Relaxed structures from a DFT study of interstitial O in amorphous In-Ga-Zn oxide (In:Ga:Zn = 4:1:1)

They can include metastable forms and reference structures, such as a clean host or a free molecule. Learned potentials proposed many of the starting structures, and made any amorphous part.

A periodic cell (Ga12In48O103Zn12), relaxed in r2SCAN:
175
Lattice="13.2307 0 0 0 13.2307 0 0 0 13.2307" pbc="T T T"
Ga 2.608 9.997 0.117
In 8.07 0.324 0.279
O 0.813 9.692 0.252
O 11.019 4.599 0.441
In 7.3 8.758 0.414
O 6.326 12.459 0.36
Ga 10.917 2.814 0.504
O 3.527 2.09 0.625
In 9.457 5.995 0.647
Ga 12.776 8.313 0.818
In 12.923 11.338 0.943
In 4.545 5.938 1.014
In 7.136 3.741 1.137
O 11.535 9.732 1.088
O 8.744 10.101 1.11
O 1.046 12.971 1.202
O 11.168 7.102 1.369
O 11.382 12.778 1.381
In 1.971 3.367 1.499
O 3.686 12.923 1.531
Zn 5.116 11.604 1.631
O 3.379 10.373 1.717
O 0.383 5.079 1.949
O 8.363 7.466 1.9
O 6.154 9.906 2.049
In 12.769 1.051 2.087
Ga 4.621 1.159 2.11
O 6.246 2.136 2.209
O 8.707 4.582 2.23
O 10.987 2.31 2.282
O 3.241 4.764 2.254
O 3.582 7.327 2.292
In 10.065 8.778 2.286
O 0.441 7.728 2.397
O 8.378 13.059 2.438
O 6.008 5.199 2.505
Zn 1.897 6.348 2.503
Zn 2.253 11.806 2.575
In 7.716 11.029 2.841
O 0.881 2.364 2.994
In 4.493 8.996 2.952
O 0.41 10.851 3.059
In 12.11 6.235 3.152
In 10.352 12.491 3.157
O 5.624 12.926 3.29
O 3.744 2.191 3.36
In 7.515 6.388 3.453
O 9.684 10.494 3.627
In 10.054 3.563 3.675
In 4.779 3.958 3.696
In 7.164 1.114 3.922
O 11.401 8.215 3.876
O 12.141 0.128 3.992
In 0.104 9.044 4.009
O 10.459 5.493 4.229
O 5.907 7.893 4.306
O 1.968 12.651 4.276
O 3.863 10.285 4.429
In 2.364 1.356 4.559
Zn 0.114 3.586 4.588
O 8.58 2.492 4.654
O 0.211 5.553 4.7
O 8.619 7.879 4.835
O 6.953 10.878 4.882
In 0.168 11.932 4.96
O 5.979 2.754 5.062
O 3.946 5.152 5.146
In 5.057 11.962 5.09
O 9.598 13.007 5.051
O 7.521 5.333 5.225
Zn 4.634 6.839 5.163
O 1.541 8.058 5.186
O 11.561 2.935 5.301
In 10.363 9.268 5.408
O 12.296 10.194 5.631
O 1.276 2.56 5.71
In 11.205 0.886 5.795
Ga 7.578 3.589 5.816
In 7.116 8.973 5.774
O 6.679 0.162 5.939
O 3.834 0.337 5.966
In 9.355 6.179 6.024
Ga 0.939 6.522 6.081
In 2.927 9.432 6.088
In 8.29 12.103 6.332
O 1.521 10.9 6.628
O 10.632 7.629 6.713
O 3.857 7.697 6.73
O 8.88 10.091 6.698
In 5.309 1.666 6.773
O 12.571 12.807 6.792
O 9.359 4.26 6.948
O 4.424 10.933 6.932
Zn 3.648 4.793 6.961
O 1.65 5.099 7.153
In 11.195 3.408 7.441
In 2.773 12.382 7.38
O 10.197 1.523 7.526
Zn 12.904 10.78 7.529
O 3.802 2.953 7.551
O 6.936 3.408 7.577
In 1.632 2.822 7.691
O 0.317 7.233 7.712
O 6.412 8.73 7.789
O 8.193 6.306 8.061
O 12.828 2.363 8.214
O 1.947 0.818 8.361
In 11.678 7.735 8.408
O 8.945 12.256 8.37
O 12.058 5.142 8.486
Ga 8.202 4.493 8.559
In 4.726 7.351 8.573
Zn 9.578 10.391 8.568
O 4.37 5.341 8.7
Ga 0.687 5.562 8.718
O 11.535 9.855 8.676
In 13.018 0.383 8.755
O 5.375 1.119 8.808
In 5.151 10.597 8.819
Ga 7.632 7.8 8.912
Ga 9.756 0.587 9.03
Zn 5.431 3.5 9.005
O 0.38 11.706 9.251
O 3.474 11.962 9.354
Zn 6.899 0.207 9.522
O 1.393 3.794 9.594
O 8.895 8.885 9.606
O 4.145 9.003 9.697
O 9.665 4.019 9.765
In 3.482 0.964 9.882
O 11.291 0.396 10.049
O 8.37 1.28 10.021
O 1.708 6.366 10.025
O 6.355 11.69 10.039
O 7.005 4.206 10.131
Ga 11.141 5.06 10.126
O 10.929 6.92 10.223
O 6.376 7.248 10.176
Zn 2.103 11.005 10.311
In 3.046 4.777 10.431
O 4.162 3.016 10.541
O 0.967 9.471 10.482
In 12.409 10.528 10.604
Ga 9.818 8.18 11.075
O 1.7 1.063 11.224
In 0.464 2.727 11.33
In 8.456 2.965 11.298
O 12.298 4.305 11.282
O 4.365 6.225 11.33
In 1.533 7.789 11.466
In 4.961 8.323 11.565
O 10.801 9.61 11.566
O 4.452 0.479 11.708
In 6.642 5.683 11.671
In 5.349 11.792 11.891
In 11.148 0.247 12.194
O 3.041 11.405 12.174
O 12.465 11.881 12.164
O 6.048 9.866 12.307
In 4.991 2.446 12.381
O 3.333 5.821 12.363
O 8.755 7.511 12.389
O 3.148 8.476 12.535
O 9.396 12.37 12.463
O 9.68 1.883 12.748
O 7.051 2.068 12.734
O 8.259 4.695 12.651
O 13.211 7.162 12.659
O 1.373 3.899 12.794
In 2.572 0.214 12.985
O 12.412 1.85 13.041
Zn 10.081 10.666 13.013
O 5.546 4.364 13.085
In 12.95 5.188 13.165
O 5.986 7.161 13.188

A periodic cell (Ga12In48O103Zn12), relaxed in HSE06:
175
Lattice="13.2307 0 0 0 13.2307 0 0 0 13.2307" pbc="T T T"
Ga 2.62 9.998 0.117
In 8.054 0.325 0.29
O 0.828 9.71 0.284
O 11.011 4.6 0.372
In 7.304 8.744 0.403
O 6.322 12.453 0.359
Ga 10.918 2.817 0.486
O 3.537 2.101 0.63
In 9.455 5.981 0.649
Ga 12.799 8.319 0.836
In 12.912 11.342 0.937
In 4.561 5.931 1.015
In 7.135 3.734 1.136
O 11.546 9.718 1.084
O 8.748 10.07 1.103
O 1.033 12.971 1.186
O 11.172 7.082 1.383
O 11.389 12.771 1.414
In 1.981 3.376 1.524
O 3.678 12.944 1.541
O 3.394 10.384 1.716
Zn 5.12 11.628 1.658
O 8.365 7.449 1.906
O 0.374 5.102 1.966
In 12.762 1.045 2.096
Ga 4.617 1.178 2.114
O 6.165 9.911 2.052
O 6.261 2.117 2.201
O 8.718 4.549 2.203
O 11.019 2.343 2.267
O 3.246 4.779 2.257
O 3.606 7.344 2.267
In 10.076 8.761 2.267
O 0.446 7.739 2.418
O 8.37 13.031 2.448
O 6.014 5.189 2.513
Zn 1.907 6.369 2.482
Zn 2.237 11.818 2.566
In 7.735 10.998 2.838
In 4.507 9.007 2.943
O 0.887 2.352 2.981
O 0.407 10.848 3.071
In 12.116 6.238 3.167
In 10.347 12.474 3.165
O 5.603 12.937 3.309
O 3.751 2.212 3.366
In 7.5 6.401 3.46
O 9.688 10.477 3.611
In 10.044 3.552 3.662
In 4.781 3.972 3.71
In 7.15 1.107 3.92
O 11.401 8.218 3.869
O 12.128 0.123 3.996
In 0.093 9.051 4.017
O 10.477 5.463 4.225
O 5.919 7.892 4.298
O 1.942 12.673 4.27
O 3.89 10.27 4.442
In 2.366 1.362 4.543
O 8.573 2.481 4.635
Zn 0.118 3.592 4.615
O 0.187 5.565 4.734
O 8.621 7.862 4.844
O 6.96 10.868 4.879
In 0.158 11.935 4.951
O 5.981 2.747 5.066
In 5.071 11.955 5.1
O 9.609 12.988 5.057
O 3.998 5.17 5.158
O 7.562 5.312 5.2
Zn 4.631 6.878 5.186
O 1.505 8.084 5.226
O 11.569 2.912 5.301
In 10.364 9.253 5.399
O 12.285 10.203 5.622
O 1.35 2.609 5.7
In 11.199 0.875 5.792
Ga 7.584 3.576 5.81
In 7.133 8.968 5.765
O 6.679 0.152 5.934
O 3.831 0.33 5.959
In 9.373 6.155 6.012
Ga 0.911 6.537 6.108
In 2.914 9.455 6.084
In 8.291 12.097 6.321
O 1.526 10.921 6.632
O 10.63 7.617 6.703
O 3.844 7.737 6.732
O 8.89 10.095 6.675
In 5.297 1.658 6.763
O 12.574 12.81 6.782
O 4.42 10.949 6.945
O 9.383 4.249 6.95
Zn 3.628 4.796 6.957
O 1.646 5.118 7.17
In 11.212 3.395 7.423
In 2.77 12.401 7.376
O 10.223 1.514 7.53
Zn 12.894 10.793 7.524
O 3.816 2.963 7.554
O 6.957 3.401 7.571
In 1.645 2.815 7.694
O 0.279 7.216 7.743
O 6.437 8.666 7.752
O 8.22 6.278 8.064
O 12.848 2.353 8.175
O 1.95 0.822 8.373
In 11.648 7.741 8.406
O 8.932 12.255 8.352
O 12.058 5.101 8.492
In 4.759 7.369 8.542
Ga 8.222 4.476 8.56
Zn 9.563 10.38 8.556
In 12.999 0.39 8.738
O 4.378 5.372 8.685
Ga 0.673 5.547 8.735
O 11.529 9.853 8.668
O 5.352 1.105 8.788
In 5.093 10.635 8.843
Ga 7.641 7.766 8.903
Ga 9.74 0.583 9.021
Zn 5.438 3.503 8.99
O 0.342 11.726 9.266
O 3.435 11.97 9.35
Zn 6.879 0.216 9.527
O 1.416 3.787 9.594
O 8.898 8.857 9.591
O 4.184 8.992 9.686
O 9.661 4.02 9.796
In 3.48 0.973 9.893
O 11.277 0.396 10.036
O 8.362 1.28 10.017
O 1.691 6.354 10.047
O 6.314 11.7 10.049
O 7.007 4.194 10.129
Ga 11.149 5.047 10.131
O 10.931 6.912 10.211
O 6.386 7.232 10.175
Zn 2.058 11.049 10.338
In 3.071 4.798 10.387
O 4.168 3.028 10.542
O 0.941 9.496 10.506
In 12.38 10.533 10.597
Ga 9.816 8.168 11.07
O 1.72 1.085 11.25
In 8.444 2.961 11.305
O 12.348 4.333 11.269
O 4.365 6.208 11.347
In 0.489 2.745 11.359
In 1.514 7.804 11.447
O 10.775 9.617 11.542
In 4.966 8.306 11.557
O 4.456 0.483 11.707
In 6.629 5.664 11.664
In 5.345 11.786 11.909
In 11.127 0.258 12.171
O 3.043 11.419 12.187
O 12.399 11.862 12.172
O 6.032 9.851 12.311
In 4.986 2.451 12.379
O 3.367 5.813 12.362
O 8.779 7.512 12.405
O 3.137 8.496 12.485
O 9.39 12.39 12.493
O 8.239 4.698 12.648
O 7.04 2.061 12.733
O 0.012 7.167 12.688
O 9.662 1.89 12.755
O 1.342 3.889 12.852
In 2.582 0.224 12.997
O 12.386 1.838 13.003
Zn 10.078 10.671 13.003
O 5.552 4.355 13.096
In 12.947 5.2 13.182
O 5.992 7.153 13.177

A periodic cell (Ga12In48O103Zn12, charge -1, net moment 1 μB), relaxed in r2SCAN:
175
Lattice="13.2307 0 0 0 13.2307 0 0 0 13.2307" pbc="T T T"
O 10.985 4.611 0.096
Ga 2.663 9.943 0.186
In 8.063 0.324 0.258
O 0.855 9.663 0.298
O 6.349 12.41 0.321
Ga 10.924 2.844 0.434
In 7.295 8.723 0.367
In 9.445 5.966 0.604
O 3.422 2.09 0.67
Ga 12.75 8.313 0.807
In 4.509 5.984 0.984
In 12.965 11.342 0.971
In 7.08 3.777 1.09
O 11.541 9.742 1.093
O 8.735 10.064 1.098
O 1.029 13.029 1.227
O 11.165 7.058 1.389
O 11.433 12.829 1.399
In 1.912 3.417 1.5
O 3.687 12.923 1.503
Zn 5.136 11.623 1.632
O 0.384 5.107 1.809
O 3.407 10.396 1.777
O 8.338 7.427 1.9
O 8.796 4.425 2.066
O 6.161 9.888 2.072
In 12.818 1.07 2.211
Ga 4.475 1.185 2.206
O 6.098 2.198 2.195
O 11.092 2.4 2.215
O 3.247 4.773 2.224
O 3.598 7.395 2.236
Zn 1.927 6.399 2.304
In 10.055 8.737 2.268
O 0.449 7.727 2.373
O 8.36 13.064 2.434
O 6.041 5.235 2.452
Zn 2.308 11.913 2.639
In 7.741 11.01 2.81
O 0.798 2.525 3.017
In 4.505 9.001 3.017
O 0.512 10.905 3.077
In 12.147 6.236 3.152
In 10.359 12.496 3.152
O 5.553 12.953 3.321
O 3.626 2.227 3.461
In 7.408 6.507 3.498
In 10.041 3.561 3.628
In 4.776 3.978 3.631
O 9.708 10.495 3.587
O 11.456 8.241 3.838
In 7.106 1.131 3.873
O 12.146 0.114 4.016
In 0.165 9.08 3.981
O 10.47 5.488 4.172
O 1.972 12.9 4.269
O 5.899 7.918 4.432
O 3.837 10.268 4.49
O 8.58 2.461 4.584
Zn 0.052 3.526 4.642
O 0.196 5.501 4.704
O 8.651 7.892 4.816
O 6.987 10.909 4.867
In 2.538 1.498 5.023
O 5.986 2.768 4.997
O 3.996 5.283 5.003
In 0.274 12.005 4.99
In 5.08 11.915 5.134
O 9.65 13.024 5.051
O 7.602 5.306 5.153
O 1.531 8.056 5.21
O 11.472 2.957 5.373
In 10.447 9.282 5.371
Zn 4.706 6.901 5.489
O 12.362 10.238 5.581
In 11.248 0.896 5.808
Ga 7.599 3.568 5.752
In 7.217 9.032 5.805
O 6.718 0.195 5.944
O 0.827 2.255 5.891
In 9.401 6.161 5.992
O 3.951 0.197 6.102
Ga 0.929 6.498 6.069
In 2.928 9.399 6.168
In 8.325 12.135 6.311
O 10.727 7.601 6.637
O 9.001 10.142 6.621
O 1.551 10.929 6.626
O 3.467 2.717 6.72
Zn 3.64 4.636 6.727
In 5.38 1.717 6.772
O 12.584 12.809 6.837
O 9.39 4.247 6.951
O 3.763 7.678 6.958
O 4.428 10.855 6.99
O 1.658 5.061 7.11
O 6.978 3.304 7.492
Zn 12.936 10.784 7.505
In 2.834 12.317 7.508
O 10.33 1.475 7.623
In 11.202 3.38 7.566
In 1.543 2.829 7.747
O 0.38 7.212 7.745
O 6.571 8.93 7.787
O 8.167 6.299 7.988
O 4.569 5.073 8.305
O 8.939 12.227 8.343
O 1.962 0.824 8.379
O 12.125 5.124 8.438
In 11.713 7.755 8.371
Ga 8.187 4.48 8.485
Zn 9.611 10.38 8.526
O 11.592 9.865 8.637
In 13.009 0.318 8.808
O 12.828 2.385 8.794
Ga 0.799 5.551 8.751
In 5.275 10.387 8.803
O 5.282 1.387 8.863
In 3.955 6.934 8.92
Ga 7.59 7.79 8.87
Ga 9.733 0.508 9.074
Zn 5.39 3.539 9.172
O 0.457 11.671 9.255
Zn 6.772 0.298 9.534
O 8.981 8.836 9.483
O 3.526 11.949 9.45
O 1.585 3.917 9.597
O 9.719 4.02 9.745
O 4.129 8.907 9.697
O 1.959 6.472 9.944
In 3.415 0.968 9.96
O 8.333 1.268 10.01
O 6.293 11.749 9.986
O 11.246 0.161 10.071
O 7.055 4.149 10.06
Ga 11.161 5.12 10.081
O 10.941 6.955 10.167
O 6.702 7.386 10.389
Zn 2.165 10.937 10.358
O 0.977 9.446 10.505
In 12.433 10.548 10.596
O 4.072 3.045 10.671
O 4.479 6.138 10.897
Ga 9.809 8.208 11.023
In 0.348 2.723 11.067
O 12.536 4.558 11.102
In 2.896 4.762 11.132
O 1.65 1.068 11.226
In 8.467 2.976 11.29
In 6.526 5.635 11.546
In 1.512 7.785 11.536
In 5.01 8.214 11.503
O 10.784 9.668 11.5
O 4.421 0.452 11.749
In 5.313 11.747 11.864
In 11.182 0.216 12.227
O 3.036 11.363 12.228
O 12.541 11.873 12.193
O 6.003 9.83 12.292
In 4.953 2.379 12.466
O 8.902 7.609 12.477
O 3.204 8.428 12.541
O 9.428 12.358 12.515
O 1.457 3.884 12.626
O 8.146 4.729 12.593
O 13.042 7.245 12.557
O 7.023 2.084 12.737
O 9.643 1.871 12.756
O 12.372 1.945 12.799
O 2.548 6.058 12.926
In 2.512 0.209 12.989
O 5.384 4.377 13.041
Zn 10.075 10.624 13.006
In 12.965 5.241 13.06
O 5.964 7.117 13.159

A periodic cell (Ga12In48O102Zn12), relaxed in r2SCAN:
174
Lattice="13.2307 0 0 0 13.2307 0 0 0 13.2307" pbc="T T T"
O 10.968 4.635 0.173
Ga 2.622 9.901 0.198
In 8.049 0.301 0.252
O 0.811 9.709 0.263
O 6.345 12.374 0.317
In 7.302 8.756 0.367
Ga 10.92 2.862 0.456
In 9.418 5.995 0.588
O 3.397 2.09 0.661
Ga 12.779 8.333 0.791
In 12.934 11.365 0.952
In 7.107 3.735 1.121
In 4.663 5.974 1.118
O 11.537 9.752 1.067
O 8.742 10.089 1.082
O 1.027 13.011 1.216
O 11.181 7.087 1.338
In 1.918 3.465 1.415
O 11.405 12.847 1.363
O 3.688 12.921 1.504
Zn 5.128 11.618 1.642
O 0.422 5.144 1.744
O 3.396 10.375 1.772
O 8.354 7.458 1.885
In 12.801 1.093 2.147
O 8.752 4.518 2.127
O 6.161 9.888 2.06
Ga 4.482 1.175 2.217
O 6.112 2.173 2.208
O 11.03 2.391 2.229
O 3.248 4.815 2.194
O 3.604 7.403 2.19
In 10.075 8.767 2.255
Zn 1.931 6.407 2.419
O 0.465 7.744 2.373
O 8.349 13.063 2.421
O 6.062 5.201 2.538
Zn 2.287 11.896 2.617
In 7.738 11.011 2.813
O 0.788 2.557 2.907
In 4.516 8.997 3.023
In 12.131 6.255 3.115
O 0.493 10.897 3.065
In 10.354 12.51 3.129
O 5.54 12.949 3.332
O 3.627 2.241 3.447
In 7.513 6.461 3.491
In 10.035 3.58 3.646
O 9.709 10.502 3.58
In 4.769 3.966 3.704
O 11.461 8.245 3.826
In 7.119 1.115 3.892
O 12.143 0.126 3.974
In 0.177 9.079 3.996
O 10.461 5.519 4.172
O 1.99 12.859 4.262
O 5.923 7.9 4.394
O 3.851 10.221 4.52
O 8.565 2.486 4.595
Zn 0.066 3.515 4.553
O 0.238 5.503 4.613
O 8.661 7.895 4.82
O 6.981 10.907 4.861
In 2.56 1.462 4.993
O 5.991 2.756 5.027
In 0.26 12.008 4.961
O 9.624 13.034 5.022
O 4.008 5.265 5.094
In 5.067 11.89 5.139
O 7.577 5.329 5.201
O 1.585 8.024 5.181
O 11.475 2.97 5.323
In 10.439 9.284 5.366
Zn 4.759 6.895 5.476
O 12.357 10.227 5.576
In 11.236 0.904 5.768
O 0.836 2.227 5.776
Ga 7.594 3.58 5.782
In 7.205 9.03 5.788
O 6.712 0.184 5.943
In 9.397 6.178 6.014
Ga 0.936 6.476 6.022
O 3.936 0.173 6.102
In 2.947 9.348 6.211
In 8.33 12.14 6.314
O 10.716 7.618 6.649
O 8.984 10.139 6.626
O 1.539 10.881 6.625
O 3.469 2.725 6.707
In 5.353 1.68 6.761
Zn 3.622 4.658 6.836
O 12.564 12.806 6.79
O 9.36 4.251 6.944
O 3.858 7.633 7.006
O 4.4 10.842 7.013
O 1.611 5.024 7.068
O 6.927 3.381 7.53
In 11.178 3.38 7.494
Zn 12.91 10.79 7.488
In 2.788 12.299 7.495
O 10.245 1.473 7.554
In 1.498 2.797 7.653
O 0.388 7.212 7.687
O 6.531 8.933 7.772
O 8.184 6.32 8.016
O 1.947 0.825 8.368
O 12.093 5.156 8.425
In 11.74 7.758 8.36
O 8.891 12.233 8.367
O 12.77 2.398 8.54
Ga 8.185 4.504 8.512
Zn 9.548 10.361 8.538
O 4.318 4.965 8.59
O 11.536 9.871 8.627
Ga 0.765 5.542 8.693
In 12.97 0.361 8.752
O 5.306 1.326 8.838
In 5.228 10.382 8.831
Ga 7.543 7.8 8.865
Ga 9.71 0.54 9.045
In 4.291 6.979 8.98
Zn 5.464 3.428 9.149
O 0.404 11.722 9.221
O 3.498 11.959 9.445
Zn 6.807 0.233 9.517
O 1.48 3.832 9.532
O 8.859 8.86 9.565
O 9.675 4.041 9.743
O 4.052 8.928 9.777
In 3.419 0.94 9.944
O 1.877 6.407 9.949
O 8.313 1.29 9.996
O 6.275 11.715 10.006
O 11.234 0.245 10.052
O 7.027 4.175 10.096
Ga 11.139 5.114 10.053
O 6.32 7.231 10.113
O 10.953 6.965 10.169
O 0.904 9.518 10.399
Zn 2.114 10.995 10.357
In 12.362 10.619 10.554
O 4.12 2.958 10.653
In 2.925 4.671 10.82
Ga 9.812 8.208 11.02
O 12.422 4.447 11.134
O 1.654 1.076 11.241
In 0.412 2.747 11.181
O 4.312 6.137 11.197
In 8.456 2.982 11.292
In 1.468 7.866 11.35
O 10.779 9.662 11.503
In 6.455 5.616 11.584
In 4.87 8.214 11.626
O 4.399 0.427 11.764
In 5.291 11.728 11.872
In 11.168 0.262 12.213
O 3.027 11.309 12.222
O 12.508 11.91 12.166
O 5.98 9.792 12.275
O 8.812 7.574 12.399
In 4.948 2.362 12.486
O 1.569 4.101 12.521
O 9.417 12.379 12.475
O 8.122 4.727 12.612
O 13.173 7.238 12.57
O 3.043 8.301 12.621
O 9.672 1.896 12.728
O 7.028 2.071 12.752
O 12.424 1.967 12.909
In 2.516 0.185 12.994
In 12.926 5.256 13.025
Zn 10.077 10.658 12.99
O 5.397 4.354 13.118
O 5.993 7.122 13.168

A periodic cell (Ga12In48O103Zn12, charge -1, net moment 1 μB), relaxed in HSE06:
175
Lattice="13.2307 0 0 0 13.2307 0 0 0 13.2307" pbc="T T T"
O 10.994 4.609 0.106
Ga 2.672 9.956 0.187
In 8.048 0.319 0.262
O 0.866 9.69 0.32
O 6.341 12.406 0.308
Ga 10.916 2.839 0.419
In 7.305 8.71 0.354
In 9.446 5.951 0.605
O 3.425 2.107 0.676
Ga 12.775 8.324 0.814
In 4.55 5.974 1.016
In 12.955 11.352 0.964
In 7.084 3.764 1.087
O 11.553 9.735 1.087
O 8.741 10.035 1.09
O 1.019 13.029 1.213
O 11.174 7.052 1.386
O 11.439 12.819 1.427
In 1.912 3.448 1.484
O 3.679 12.949 1.519
Zn 5.141 11.651 1.651
O 0.402 5.141 1.786
O 3.422 10.41 1.776
O 8.346 7.409 1.909
O 8.815 4.381 2.023
O 6.173 9.895 2.081
In 12.811 1.06 2.224
Ga 4.466 1.209 2.216
O 6.103 2.187 2.196
O 11.096 2.394 2.198
O 3.26 4.775 2.226
O 3.639 7.4 2.243
In 10.069 8.725 2.246
Zn 1.948 6.427 2.281
O 0.456 7.744 2.384
O 8.351 13.037 2.436
O 6.06 5.221 2.47
Zn 2.293 11.931 2.638
In 7.759 10.984 2.811
O 0.778 2.544 2.959
In 4.517 9.02 3.013
In 12.161 6.24 3.142
O 0.512 10.906 3.091
In 10.355 12.485 3.153
O 5.544 12.957 3.341
O 3.632 2.239 3.485
In 7.391 6.534 3.512
In 10.035 3.55 3.599
In 4.779 3.984 3.644
O 9.713 10.483 3.571
O 11.456 8.242 3.828
In 7.096 1.125 3.872
O 12.139 0.106 4.022
In 0.156 9.087 3.987
O 10.504 5.455 4.156
O 1.959 12.913 4.281
O 5.907 7.924 4.444
O 3.866 10.254 4.508
O 8.579 2.457 4.559
Zn 0.065 3.525 4.627
O 0.195 5.513 4.702
O 8.649 7.882 4.829
O 6.995 10.903 4.872
In 2.571 1.486 5.044
O 5.993 2.758 4.998
O 4.054 5.284 5.027
In 0.27 12.008 4.989
O 9.651 13.013 5.046
O 7.652 5.287 5.116
In 5.095 11.909 5.146
O 1.504 8.078 5.238
O 11.488 2.931 5.373
In 10.449 9.268 5.361
Zn 4.707 6.924 5.518
O 12.356 10.242 5.576
Ga 7.605 3.561 5.735
In 11.235 0.885 5.801
In 7.233 9.033 5.809
O 6.726 0.189 5.944
O 0.881 2.288 5.878
In 9.422 6.142 5.969
O 3.967 0.188 6.11
Ga 0.911 6.504 6.077
In 2.921 9.414 6.17
In 8.33 12.13 6.3
O 10.723 7.59 6.628
O 9.015 10.144 6.6
O 1.559 10.944 6.638
O 3.485 2.705 6.744
Zn 3.624 4.626 6.729
In 5.395 1.714 6.776
O 12.584 12.818 6.824
O 9.417 4.258 6.957
O 3.751 7.705 6.973
O 4.427 10.861 7.004
O 1.654 5.071 7.113
O 6.999 3.303 7.474
In 11.218 3.37 7.534
Zn 12.93 10.793 7.503
In 2.844 12.325 7.514
O 10.342 1.472 7.618
In 1.55 2.817 7.753
O 0.346 7.19 7.756
O 6.586 8.931 7.782
O 8.15 6.288 7.977
O 4.562 5.088 8.302
O 8.934 12.225 8.323
O 1.964 0.823 8.387
O 12.125 5.089 8.437
In 11.69 7.754 8.363
Ga 8.192 4.477 8.48
Zn 9.597 10.364 8.515
O 11.587 9.854 8.63
In 12.984 0.326 8.789
O 12.84 2.378 8.769
Ga 0.79 5.538 8.751
In 5.275 10.366 8.797
O 5.272 1.395 8.861
In 3.945 6.931 8.924
Ga 7.58 7.769 8.871
Ga 9.714 0.511 9.057
Zn 5.375 3.553 9.182
O 0.411 11.692 9.268
Zn 6.75 0.295 9.544
O 8.975 8.812 9.477
O 3.501 11.963 9.452
O 1.581 3.918 9.595
O 4.161 8.883 9.697
O 9.696 4.029 9.761
In 3.412 0.967 9.97
O 8.322 1.262 10.006
O 1.946 6.472 9.952
O 6.255 11.74 9.984
O 11.226 0.172 10.053
O 7.047 4.145 10.058
Ga 11.157 5.103 10.068
O 10.942 6.944 10.152
O 6.699 7.368 10.395
Zn 2.129 10.993 10.38
O 0.96 9.483 10.518
In 12.405 10.549 10.59
O 4.065 3.052 10.687
O 4.471 6.132 10.899
Ga 9.806 8.191 11.016
In 0.359 2.73 11.083
O 12.524 4.549 11.103
In 2.888 4.765 11.132
O 1.667 1.085 11.248
In 8.451 2.973 11.287
In 6.52 5.625 11.546
In 1.512 7.819 11.505
In 5.008 8.203 11.513
O 10.764 9.661 11.48
O 4.428 0.457 11.75
In 5.306 11.737 11.867
In 11.158 0.227 12.195
O 3.04 11.386 12.242
O 12.472 11.854 12.197
O 6 9.816 12.294
In 4.949 2.383 12.469
O 8.913 7.594 12.479
O 3.188 8.452 12.515
O 9.424 12.373 12.539
O 1.451 3.906 12.618
O 8.137 4.725 12.587
O 13.094 7.25 12.575
O 9.624 1.879 12.75
O 12.339 1.939 12.749
O 7.013 2.076 12.741
O 2.61 6.067 12.949
In 2.525 0.226 13.003
In 12.955 5.249 13.049
Zn 10.08 10.628 12.996
O 5.399 4.372 13.055
O 5.967 7.114 13.161
